Relaxed structures from a DFT study of these cases:
- Mg on Ga's site with added H near the interface of amorphous Al2O3 on amorphous InGaZnO4
- Mg on Ga's site near the interface of amorphous Al2O3 on amorphous InGaZnO4

They can include metastable forms and reference structures, such as a clean host or a free molecule. Learned potentials proposed many of the starting structures, and made any amorphous part.

A periodic cell (Al52Ga19In20MgO158Zn20, charge +1), relaxed in r2SCAN:
270
Lattice="11 0 0 0 11 0 0 0 25.6374" pbc="T T T"
O 7.572 9.476 0.215
O 0.272 9.908 0.235
Ga 8.29 3.741 0.309
In 2.568 3.933 0.492
Zn 6.942 0.248 0.659
Zn 3.546 0.519 0.655
O 5.706 7.179 0.659
In 9.408 9.077 1.041
Ga 5.689 5.291 1.074
O 8.974 5.306 1.103
In 3.573 7.497 1.062
O 1.386 7.71 1.126
O 5.847 3.212 1.174
In 10.949 6.131 1.161
O 3.834 5.371 1.314
O 3.094 2.179 1.628
O 9.068 2.633 1.597
Zn 10.968 2.874 1.625
O 3.352 9.793 1.577
O 0.413 0.958 1.739
Zn 1.474 9.636 1.821
O 0.93 4.438 2.17
O 5.835 0.263 2.343
O 9.643 7.53 2.522
O 8.802 10.584 2.461
Ga 5.794 2.093 2.564
O 6.392 5.525 2.866
Zn 8.453 5.795 2.956
Ga 10.375 0.285 3.083
O 4.304 7.671 3.074
Ga 2.842 1.983 3.414
Zn 8.843 2.843 3.492
O 0.409 9.711 3.479
In 4.289 9.849 3.465
O 1.047 6.681 3.684
O 7.148 2.07 3.832
O 4.59 2.652 3.892
Ga 10.748 7.965 3.942
Zn 4.988 4.66 3.961
Ga 1.328 4.84 3.953
O 2.922 0.326 4.147
In 7.383 10.886 4.111
O 9.378 4.506 4.242
Zn 2.869 7.087 4.226
In 6.038 7.287 4.279
O 1.656 2.972 4.37
O 6.038 9.349 4.445
O 10.107 1.444 4.488
O 3.205 5.16 4.555
O 7.945 6.842 4.967
Zn 1.609 10.16 5.01
O 2.951 8.793 5.099
Ga 5.726 2.375 5.481
O 6.169 4.189 5.539
O 8.781 10.038 5.462
Zn 0.096 2.921 5.636
O 10.681 8.103 5.747
O 6.576 0.838 5.927
O 0.837 4.86 5.871
In 8.319 4.945 5.948
O 5.08 6.786 6.126
In 2.769 3.954 6.306
In 9.768 0.513 6.492
In 8.694 8.197 6.537
O 4.144 2.288 6.598
Zn 0.307 6.499 6.695
O 0.84 10.716 6.71
In 3.852 8.245 6.898
O 9.713 2.598 7.032
Zn 2.7 0.849 7.094
O 1.489 2.475 7.161
Zn 5.706 5.317 7.29
O 4.125 10.334 7.303
O 9.434 6.264 7.351
O 1.734 7.629 7.584
In 6.343 10.759 7.645
O 7.032 8.739 7.692
O 7.462 4.422 7.787
Ga 0.81 9.25 7.858
O 3.966 4.481 7.988
O 8.417 0.379 8.141
In 8.066 2.527 8.513
Ga 4.386 2.564 8.531
O 6.074 1.821 8.64
O 10.113 9.029 8.581
In 0.246 2.986 8.788
Zn 8.644 5.464 9.004
O 4.165 8.227 9.014
O 3.291 1.07 9.105
Ga 3.873 10.134 9.226
O 5.846 5.954 9.319
O 1.939 9.675 9.339
O 10.968 1.05 9.504
In 6.307 7.971 9.465
O 9.448 3.758 9.649
Zn 2.21 7.56 9.562
O 5.702 10.316 9.744
Ga 4.256 5.168 9.76
O 1.672 3.895 9.986
In 9.343 10.926 9.989
Zn 1.635 0.404 10.148
Ga 10.022 7.937 10.114
O 8.385 7.039 10.161
O 4.441 3.369 10.294
O 0.482 6.911 10.381
Zn 6.12 1.132 10.534
O 8.054 1.501 10.587
O 3.154 6.276 10.709
Ga 2.839 2.957 11.159
O 9.798 9.391 11.297
O 5.973 8.422 11.546
In 1.195 5.321 11.604
O 2.119 1.38 11.687
In 9.154 2.855 11.737
O 3.413 9.492 11.816
Mg 4.101 7.563 11.866
Zn 7.995 6.419 12.008
O 5.259 1.18 12.229
O 10.898 3.728 12.269
O 8.094 4.598 12.377
O 2.797 4.174 12.509
O 6.067 7.238 12.482
Zn 4.973 10.308 12.54
O 10.094 1.055 12.771
Ga 0.917 1.264 13.056
Ga 9.895 9.102 13.14
O 8.487 7.848 13.288
Ga 2.345 9.141 13.324
O 0.576 8.338 13.418
O 3.202 7.409 13.527
Ga 5.938 2.084 13.631
O 7.783 2.262 13.739
O 0.62 5.646 13.659
O 5.809 3.899 13.903
Zn 3.969 4.502 13.866
O 1.554 10.774 13.917
Al 7.72 4.134 14.038
Ga 6.836 8.264 14.003
O 6.255 10.028 14.046
Al 0.04 4.038 14.055
O 0.971 2.55 14.324
Al 0.675 7.046 14.645
O 9.527 9.998 14.687
In 9.291 1.106 14.797
O 9.416 3.884 14.846
O 7.437 5.655 15.015
O 3.194 9.309 15.127
O 5.304 1.443 15.301
Al 3.616 7.549 15.313
O 4.09 5.735 15.406
O 5.714 7.594 15.359
O 10.239 7.272 15.65
Al 1.988 10.478 15.65
Al 6.159 10.9 15.619
O 3.104 3.464 15.739
O 1.954 6.831 15.804
Al 5.803 5.745 15.874
Al 8.683 6.501 16.028
Al 1.377 2.542 16.072
O 0.676 4.291 16.096
Al 2.398 5.105 16.145
O 7.774 0.36 16.183
Al 9.859 9.001 16.157
O 2.276 1.054 16.296
O 8.149 8.245 16.303
Al 4.604 2.749 16.389
O 0.53 9.68 16.363
O 10.524 1.91 16.451
Al 9.795 3.601 16.674
O 5.761 4.098 16.713
O 5.55 9.772 16.817
Al 6.503 8.216 16.991
O 8.064 2.835 17.241
O 8.915 5.169 17.189
O 3.95 7.692 17.327
O 6.632 6.367 17.429
Al 7.265 4.355 17.633
O 2.745 10.216 17.704
Al 7.869 1.171 17.757
O 4.301 1.97 17.916
O 2.524 5.223 17.897
Al 4.191 9.34 17.852
O 1.536 2.607 18.049
Al 2.64 1.089 18.144
Al 1.015 9.61 18.07
Al 2.729 6.903 18.361
O 10.145 9.104 18.449
O 10.307 3.527 18.499
O 6.475 0.553 18.649
Al 10.87 1.805 18.643
O 1.368 7.983 18.59
O 9.309 0.816 18.717
Al 1.142 4.319 18.663
O 6.763 8.508 18.741
O 0.855 0.223 18.819
O 0.108 5.765 18.871
Al 9.451 5.061 19.225
Al 7.205 6.788 19.186
O 7.474 4.749 19.349
O 8.943 6.852 19.345
Al 10.691 7.452 19.264
Al 5.118 1.536 19.472
O 4.554 9.364 19.636
Al 9.465 10.303 19.617
Al 6.375 9.987 19.803
O 3.341 0.921 19.879
O 3.453 6.753 19.968
O 0.434 1.929 20.438
O 1.859 4.257 20.36
O 5.944 6.397 20.375
O 5.987 2.817 20.454
O 7.993 10.196 20.507
Al 0.963 0.208 20.706
Al 6.147 4.631 20.806
Al 4.839 7.778 20.754
O 2.072 9.781 20.841
O 5.562 0.37 20.881
O 9.778 4.717 20.944
Al 3.757 10.5 20.941
O 0.109 7.489 20.992
O 10.446 10.347 21.044
Al 2.944 5.482 21.076
Al 1.282 3.003 21.485
O 6.198 8.796 21.462
O 4.37 4.574 21.642
Al 6.598 1.669 21.819
Al 0.055 5.796 21.817
Al 1.666 8.187 21.768
O 3.607 8.256 22.014
Al 7.592 9.627 22.135
O 8.267 2.346 22.246
O 1.818 6.292 22.169
O 7.19 4.857 22.309
Al 8.877 4.201 22.394
O 0.98 0.481 22.518
O 2.68 2.457 22.499
O 0.423 3.978 22.645
O 3.861 10.941 22.755
Al 4.134 3.367 22.919
Al 10.6 10.239 22.852
O 6.986 0.109 23.008
O 9.06 9.079 22.981
O 5.607 2.403 23.125
O 9.779 5.944 23.088
Al 2.454 0.851 23.298
O 0.766 8.869 23.267
O 5.022 6.44 23.608
Al 4.14 7.909 23.636
Al 6.576 5.758 23.716
Al 5.345 10.828 23.736
Al 9.271 7.465 23.76
Al 8.7 1.719 23.866
O 9.992 0.526 24.179
O 9.308 3.541 24.21
O 7.576 7.166 24.195
Al 0.093 3.931 24.338
O 5.353 9.124 24.253
O 4.054 3.471 24.686
O 2.821 8.043 24.762
O 2.136 0.522 24.956
Al 5.708 2.641 25.018
Al 1.039 8.392 25.003
O 6.689 4.604 25.102
O 5.194 0.807 25.225
O 7.496 1.949 25.173
O 0.994 5.144 25.216
O 10.266 7.659 25.222
Al 6.552 8.22 25.202
O 0.581 2.568 25.342
Al 0.434 0.735 25.496

A periodic cell (Al52Ga19In20MgO158Zn20, net moment 1 μB), relaxed in r2SCAN:
270
Lattice="11 0 0 0 11 0 0 0 25.6374" pbc="T T T"
O 7.593 9.458 0.245
Ga 8.301 3.741 0.316
O 0.299 9.906 0.263
In 2.586 3.933 0.48
Zn 6.929 0.229 0.641
Zn 3.569 0.513 0.675
O 5.721 7.168 0.677
Ga 5.708 5.281 1.089
O 8.968 5.318 1.104
In 10.948 6.128 1.14
In 3.584 7.483 1.105
O 1.396 7.696 1.131
In 9.433 9.067 1.078
O 5.878 3.209 1.181
O 3.853 5.359 1.318
O 3.1 2.187 1.619
O 9.101 2.644 1.594
Zn 0.003 2.884 1.641
O 3.392 9.773 1.582
O 0.441 0.968 1.755
Zn 1.515 9.614 1.84
O 0.938 4.475 2.176
O 5.856 0.267 2.324
O 8.878 10.549 2.519
Ga 5.857 2.088 2.579
O 9.702 7.507 2.561
O 6.419 5.513 2.886
Zn 8.485 5.785 2.979
Ga 10.449 0.273 3.124
O 4.308 7.663 3.122
Ga 2.871 1.989 3.412
Zn 8.89 2.821 3.5
O 0.485 9.702 3.514
In 4.359 9.845 3.469
O 1.172 6.738 3.75
O 7.205 2.044 3.84
O 4.625 2.645 3.881
Ga 1.401 4.881 3.94
Zn 5.034 4.643 4.001
Ga 10.814 7.957 3.981
O 2.959 0.312 4.097
O 9.391 4.496 4.249
In 7.458 10.881 4.151
In 6.074 7.271 4.303
O 1.681 2.989 4.355
Zn 2.969 7.121 4.433
O 6.14 9.316 4.359
O 10.143 1.428 4.514
O 3.256 5.158 4.582
O 7.964 6.837 5.04
Zn 1.715 10.13 5.031
O 3.125 8.848 5.259
Ga 5.685 2.336 5.51
Zn 0.069 2.962 5.617
O 6.179 4.136 5.59
O 8.801 10.057 5.579
O 0.855 4.879 5.841
O 10.735 8.128 5.785
O 6.45 0.747 5.867
In 8.358 4.923 5.978
O 5.075 6.776 6.145
In 2.747 3.947 6.304
In 9.817 0.529 6.591
O 4.055 2.244 6.557
Zn 0.367 6.509 6.705
In 8.716 8.212 6.652
O 0.911 10.713 6.723
O 9.649 2.627 6.982
Zn 2.625 0.846 7.145
O 1.412 2.493 7.15
In 4.066 8.289 7.095
Zn 5.739 5.333 7.321
O 9.501 6.243 7.331
O 4.235 10.358 7.506
O 1.869 7.609 7.601
O 6.921 8.73 7.75
In 6.384 10.791 7.682
O 7.492 4.477 7.834
Ga 0.847 9.189 7.807
O 3.969 4.447 7.979
O 8.382 0.424 8.175
O 6.035 1.832 8.528
Ga 4.327 2.547 8.481
In 8.062 2.566 8.504
O 10.142 8.909 8.467
In 0.306 2.938 8.864
Zn 8.762 5.487 9.001
O 3.145 1.147 9.098
O 5.809 6.02 9.278
O 4.292 8.357 9.316
O 1.919 9.67 9.338
Ga 3.827 10.237 9.398
O 10.754 1.014 9.515
O 9.537 3.79 9.62
Zn 2.21 7.555 9.585
Ga 4.277 5.144 9.749
In 6.465 7.983 9.723
O 1.799 3.772 10.026
Zn 1.419 0.357 10.141
Ga 10.098 7.975 10.102
O 8.489 7.025 10.156
In 9.044 10.969 10.184
O 4.535 3.337 10.267
O 5.361 10.748 10.335
O 0.509 6.859 10.359
Zn 5.951 1.631 10.64
O 7.894 1.758 10.581
O 7.399 9.694 10.621
O 3.154 6.235 10.692
Ga 2.998 2.821 11.28
O 10.083 9.445 11.27
In 1.243 5.229 11.556
O 2.029 1.31 11.657
In 9.17 2.967 11.673
Mg 4.123 7.65 11.713
O 3.379 9.483 11.889
Zn 7.885 6.503 12.001
O 6.053 7.528 11.996
O 4.878 1.661 12.321
O 10.96 3.671 12.259
O 8.14 4.683 12.344
Zn 4.845 10.682 12.339
O 2.862 4.133 12.532
O 9.98 1.132 12.727
Ga 0.833 1.237 13.04
Ga 9.893 9.087 13.083
O 8.391 7.968 13.221
Ga 2.289 9.124 13.32
O 0.585 8.271 13.431
Zn 3.942 5.25 13.533
O 3.421 7.222 13.472
O 0.643 5.599 13.627
Ga 6.599 8.382 13.612
Ga 5.709 2.446 13.724
O 7.57 2.383 13.728
O 6.077 10.164 13.865
O 1.462 10.744 13.913
Al 7.81 4.194 13.998
O 5.769 4.307 13.979
Al 0.095 3.99 14.059
O 0.99 2.49 14.325
O 9.553 10.072 14.586
In 9.185 1.208 14.745
Al 0.62 6.973 14.651
O 9.447 3.721 14.79
O 7.595 5.648 15.006
O 3.08 9.213 15.062
O 5.758 7.574 15.161
O 5.23 1.545 15.306
Al 3.646 7.507 15.32
O 4.081 5.721 15.494
Al 6.08 10.964 15.484
Al 5.852 5.572 15.585
O 10.181 7.263 15.608
Al 1.918 10.437 15.643
O 1.949 6.794 15.748
O 3.039 3.426 15.85
Al 9.83 9.021 15.996
O 7.7 0.397 16.09
Al 1.394 2.511 16.08
O 0.64 4.271 16.059
Al 2.412 5.073 16.139
Al 8.614 6.562 16.154
O 2.251 0.995 16.308
O 8.191 8.344 16.369
O 0.467 9.658 16.391
O 10.533 1.88 16.478
Al 4.547 2.78 16.455
Al 9.832 3.581 16.664
O 5.778 4.073 16.695
O 5.501 9.782 16.675
Al 6.482 8.222 16.84
O 8.082 2.813 17.219
O 8.967 5.137 17.186
O 6.754 6.38 17.282
O 3.973 7.694 17.292
Al 7.287 4.348 17.577
Al 7.849 1.142 17.707
O 2.735 10.163 17.702
Al 4.222 9.342 17.828
O 2.49 5.224 17.897
O 4.279 1.946 17.954
O 1.531 2.586 18.057
Al 0.986 9.572 18.098
Al 2.614 1.048 18.156
Al 2.755 6.895 18.34
O 10.315 3.513 18.507
O 6.46 0.519 18.623
Al 10.86 1.782 18.604
O 1.381 7.939 18.581
O 6.668 8.503 18.647
O 10.213 9.097 18.612
O 9.288 0.788 18.69
Al 1.137 4.298 18.683
O 0.865 0.212 18.825
O 0.107 5.745 18.935
Al 7.186 6.803 19.09
Al 9.439 5.047 19.208
O 7.459 4.734 19.301
O 8.924 6.846 19.297
Al 10.691 7.443 19.29
Al 5.114 1.511 19.483
O 4.54 9.358 19.632
Al 9.47 10.312 19.65
Al 6.368 9.966 19.77
O 3.323 0.89 19.904
O 3.466 6.739 19.955
O 5.954 6.391 20.316
O 0.429 1.923 20.435
O 1.883 4.229 20.365
O 5.995 2.8 20.453
O 7.979 10.149 20.487
Al 0.96 0.212 20.715
Al 4.844 7.761 20.735
Al 6.168 4.629 20.766
O 5.572 0.352 20.877
O 9.748 4.72 20.945
O 2.044 9.758 20.852
Al 3.74 10.463 20.946
O 0.085 7.486 21.026
Al 2.951 5.47 21.062
O 10.416 10.413 21.096
Al 1.292 2.981 21.485
O 6.197 8.766 21.453
O 4.388 4.576 21.631
Al 6.605 1.655 21.815
Al 0.045 5.782 21.808
Al 1.655 8.172 21.777
O 3.613 8.247 22.011
Al 7.592 9.602 22.122
O 1.819 6.278 22.152
O 8.273 2.333 22.256
O 7.189 4.853 22.296
Al 8.873 4.187 22.394
O 1.003 0.487 22.533
O 2.697 2.46 22.512
O 0.418 3.961 22.633
O 3.868 10.924 22.757
Al 4.156 3.37 22.91
Al 10.607 10.249 22.875
O 6.992 0.089 22.999
O 9.059 9.072 22.989
O 5.62 2.393 23.124
O 9.791 5.932 23.105
Al 2.476 0.853 23.31
O 0.772 8.87 23.285
O 5.03 6.433 23.612
Al 4.15 7.904 23.639
Al 6.583 5.75 23.709
Al 5.354 10.815 23.73
Al 9.281 7.46 23.765
Al 8.716 1.714 23.876
O 10.009 0.522 24.202
O 9.316 3.531 24.216
O 7.585 7.154 24.202
Al 0.102 3.922 24.33
O 5.373 9.114 24.259
O 4.077 3.475 24.681
O 2.84 8.035 24.778
O 2.159 0.52 24.97
Al 5.725 2.639 25.017
Al 1.059 8.393 25.018
O 6.701 4.593 25.095
O 5.2 0.802 25.214
O 7.507 1.935 25.177
O 1.005 5.137 25.205
O 10.272 7.664 25.233
Al 6.567 8.207 25.216
O 0.598 2.568 25.347
Al 0.458 0.734 25.518

A periodic cell (Al52Ga19In20MgO158Zn20, net moment 1 μB), relaxed in r2SCAN:
270
Lattice="11 0 0 0 11 0 0 0 25.6374" pbc="T T T"
O 7.577 9.475 0.221
O 0.285 9.912 0.241
Ga 8.297 3.745 0.315
In 2.571 3.937 0.492
Zn 6.936 0.246 0.665
Zn 3.556 0.529 0.671
O 5.708 7.181 0.664
Ga 5.692 5.292 1.079
O 8.963 5.322 1.097
In 3.574 7.499 1.081
O 1.387 7.71 1.13
In 9.415 9.081 1.055
O 5.853 3.216 1.177
In 10.946 6.133 1.163
O 3.838 5.373 1.312
O 3.088 2.191 1.635
O 9.081 2.653 1.609
Zn 10.986 2.884 1.644
O 3.356 9.795 1.58
O 0.411 0.962 1.744
Zn 1.478 9.633 1.84
O 0.929 4.464 2.182
O 5.832 0.277 2.338
O 9.657 7.526 2.533
O 8.814 10.578 2.478
Ga 5.811 2.104 2.579
O 6.387 5.534 2.871
Zn 8.445 5.8 2.961
Ga 10.387 0.283 3.102
O 4.286 7.675 3.095
Ga 2.844 2.001 3.43
Zn 8.862 2.85 3.514
O 0.423 9.711 3.502
In 4.287 9.857 3.478
O 1.075 6.701 3.726
O 7.166 2.069 3.838
O 4.596 2.656 3.897
Zn 4.985 4.668 3.978
Ga 1.346 4.853 3.977
Ga 10.752 7.963 3.966
O 2.912 0.331 4.131
In 7.391 10.902 4.139
O 9.35 4.532 4.254
Zn 2.89 7.103 4.321
In 6.024 7.3 4.299
O 1.632 2.981 4.355
O 6.047 9.362 4.43
O 10.108 1.444 4.5
O 3.208 5.159 4.587
O 7.92 6.868 5.003
Zn 1.629 10.166 5.045
O 2.995 8.825 5.161
Ga 5.702 2.389 5.516
O 6.156 4.202 5.545
O 8.772 10.049 5.496
Zn 0.128 2.913 5.663
O 10.647 8.101 5.764
O 6.552 0.847 5.946
O 0.848 4.872 5.902
In 8.281 4.963 5.963
O 5.035 6.803 6.128
In 2.787 4.014 6.401
In 9.775 0.515 6.521
O 4.134 2.3 6.618
In 8.666 8.218 6.597
Zn 0.277 6.507 6.715
O 0.839 10.724 6.732
O 9.723 2.597 7.039
In 3.887 8.27 6.991
Zn 2.728 0.878 7.161
O 1.497 2.485 7.179
Zn 5.655 5.353 7.342
O 9.402 6.269 7.373
O 4.131 10.349 7.399
O 1.736 7.658 7.582
In 6.326 10.792 7.693
O 7.434 4.398 7.792
O 6.998 8.775 7.762
Ga 0.801 9.271 7.898
O 3.993 4.486 8.068
O 8.412 0.388 8.166
In 8.063 2.526 8.521
Ga 4.396 2.655 8.578
O 10.089 9.016 8.578
O 6.059 1.828 8.665
In 0.235 2.994 8.799
Zn 8.56 5.479 9.018
O 4.172 8.264 9.14
O 3.317 1.114 9.165
O 5.894 6.078 9.22
Ga 3.862 10.152 9.339
O 1.916 9.703 9.37
O 10.942 1.049 9.498
Zn 2.162 7.5 9.528
O 9.435 3.776 9.645
In 6.324 8.093 9.632
O 5.72 10.33 9.855
O 1.68 3.811 10.013
In 9.324 10.938 10.03
Zn 1.623 0.462 10.143
Ga 4.544 5.254 10.142
Ga 9.959 7.901 10.107
O 8.306 7.052 10.17
O 0.412 6.868 10.341
O 4.52 3.388 10.371
Zn 6.102 1.196 10.582
O 8.039 1.521 10.604
O 3.055 6.261 10.665
Ga 2.891 2.956 11.2
O 9.732 9.357 11.286
In 1.205 5.291 11.564
O 2.161 1.366 11.711
In 9.168 2.883 11.722
Mg 4.103 7.546 11.793
O 3.422 9.509 11.792
O 5.38 5.8 11.937
Zn 7.532 6.351 11.935
O 6.034 8.062 11.89
O 5.178 1.322 12.248
O 10.951 3.673 12.26
O 8.143 4.614 12.373
O 2.847 4.184 12.552
Zn 4.794 10.495 12.604
O 10.089 1.066 12.735
Ga 0.911 1.255 13.037
Ga 9.803 8.966 13.104
O 8.341 7.774 13.251
Ga 2.312 9.111 13.287
Zn 4.294 4.997 13.41
O 0.546 8.296 13.375
O 3.228 7.403 13.476
O 0.639 5.611 13.624
Ga 5.913 2.161 13.667
O 7.768 2.256 13.726
Ga 6.666 8.388 13.707
O 1.533 10.744 13.891
Al 0.078 4.008 14.047
O 5.869 3.963 13.989
Al 7.778 4.133 14.027
O 6.184 10.158 13.984
O 0.982 2.509 14.331
Al 0.679 7.004 14.605
O 9.505 9.974 14.598
In 9.297 1.107 14.762
O 9.447 3.827 14.822
O 7.492 5.62 15.026
O 3.165 9.287 15.09
O 5.751 7.611 15.197
O 5.301 1.48 15.319
O 4.117 5.723 15.313
Al 3.632 7.537 15.273
O 10.234 7.258 15.577
Al 1.959 10.455 15.627
Al 6.159 10.94 15.601
O 3.07 3.426 15.822
Al 5.831 5.701 15.785
O 1.972 6.809 15.751
Al 8.677 6.517 16.029
Al 9.855 8.991 16.049
Al 1.412 2.535 16.074
O 0.669 4.281 16.072
Al 2.444 5.077 16.075
O 7.788 0.353 16.159
O 2.256 1.013 16.299
Al 4.588 2.776 16.4
O 8.212 8.26 16.364
O 0.494 9.675 16.363
O 10.529 1.889 16.458
Al 9.825 3.596 16.652
O 5.749 4.111 16.737
O 5.545 9.768 16.755
Al 6.525 8.227 16.906
O 8.074 2.828 17.218
O 8.938 5.167 17.178
O 3.973 7.681 17.274
O 6.644 6.395 17.35
Al 7.281 4.35 17.597
Al 7.887 1.164 17.737
O 2.746 10.183 17.703
O 2.525 5.227 17.848
Al 4.208 9.326 17.824
O 4.304 1.946 17.914
Al 2.638 1.066 18.138
O 1.54 2.594 18.05
Al 1.002 9.596 18.076
Al 2.746 6.895 18.317
O 10.317 3.527 18.486
O 10.196 9.108 18.546
O 6.486 0.543 18.629
Al 10.88 1.802 18.624
Al 1.156 4.321 18.631
O 1.383 7.962 18.562
O 9.315 0.816 18.721
O 6.739 8.514 18.691
O 0.87 0.221 18.821
O 0.118 5.762 18.883
Al 7.202 6.801 19.128
Al 9.456 5.061 19.203
O 7.469 4.753 19.313
O 8.941 6.85 19.323
Al 10.699 7.454 19.267
Al 5.126 1.529 19.46
O 4.555 9.361 19.621
Al 9.478 10.313 19.639
Al 6.383 9.981 19.776
O 3.341 0.914 19.881
O 3.464 6.751 19.935
O 1.876 4.253 20.337
O 5.955 6.402 20.34
O 0.439 1.93 20.437
O 5.995 2.815 20.446
O 7.993 10.182 20.499
Al 0.97 0.215 20.71
Al 4.844 7.776 20.731
Al 6.161 4.637 20.776
O 2.07 9.775 20.845
O 5.572 0.366 20.867
O 9.771 4.719 20.934
Al 3.76 10.493 20.932
Al 2.952 5.485 21.047
O 0.108 7.492 20.998
O 10.44 10.384 21.075
Al 1.296 3.009 21.469
O 6.199 8.788 21.452
O 4.38 4.583 21.627
Al 6.6 1.669 21.813
Al 0.056 5.795 21.803
Al 1.667 8.184 21.766
O 3.614 8.242 22.005
O 1.825 6.286 22.148
Al 7.592 9.621 22.126
O 8.27 2.345 22.247
O 7.193 4.861 22.295
Al 8.879 4.201 22.385
O 0.999 0.484 22.527
O 2.693 2.467 22.494
O 0.43 3.978 22.634
O 3.87 10.94 22.749
Al 4.145 3.381 22.91
Al 10.609 10.249 22.864
O 6.985 0.105 23
O 9.059 9.082 22.984
O 5.614 2.41 23.121
O 9.787 5.946 23.084
Al 2.471 0.862 23.301
O 0.77 8.868 23.272
O 5.027 6.434 23.613
Al 4.145 7.903 23.633
Al 6.582 5.755 23.709
Al 5.349 10.824 23.734
Al 9.277 7.467 23.76
Al 8.708 1.726 23.869
O 10.002 0.533 24.187
O 9.314 3.544 24.207
O 7.581 7.162 24.196
O 5.36 9.12 24.25
Al 0.101 3.934 24.33
O 4.059 3.476 24.681
O 2.828 8.039 24.765
O 2.151 0.536 24.962
Al 5.715 2.647 25.017
Al 1.046 8.394 25.009
O 6.692 4.599 25.095
O 5.197 0.81 25.219
O 7.504 1.95 25.176
O 0.995 5.148 25.213
O 10.267 7.665 25.226
Al 6.557 8.217 25.204
O 0.586 2.576 25.348
Al 0.446 0.742 25.506
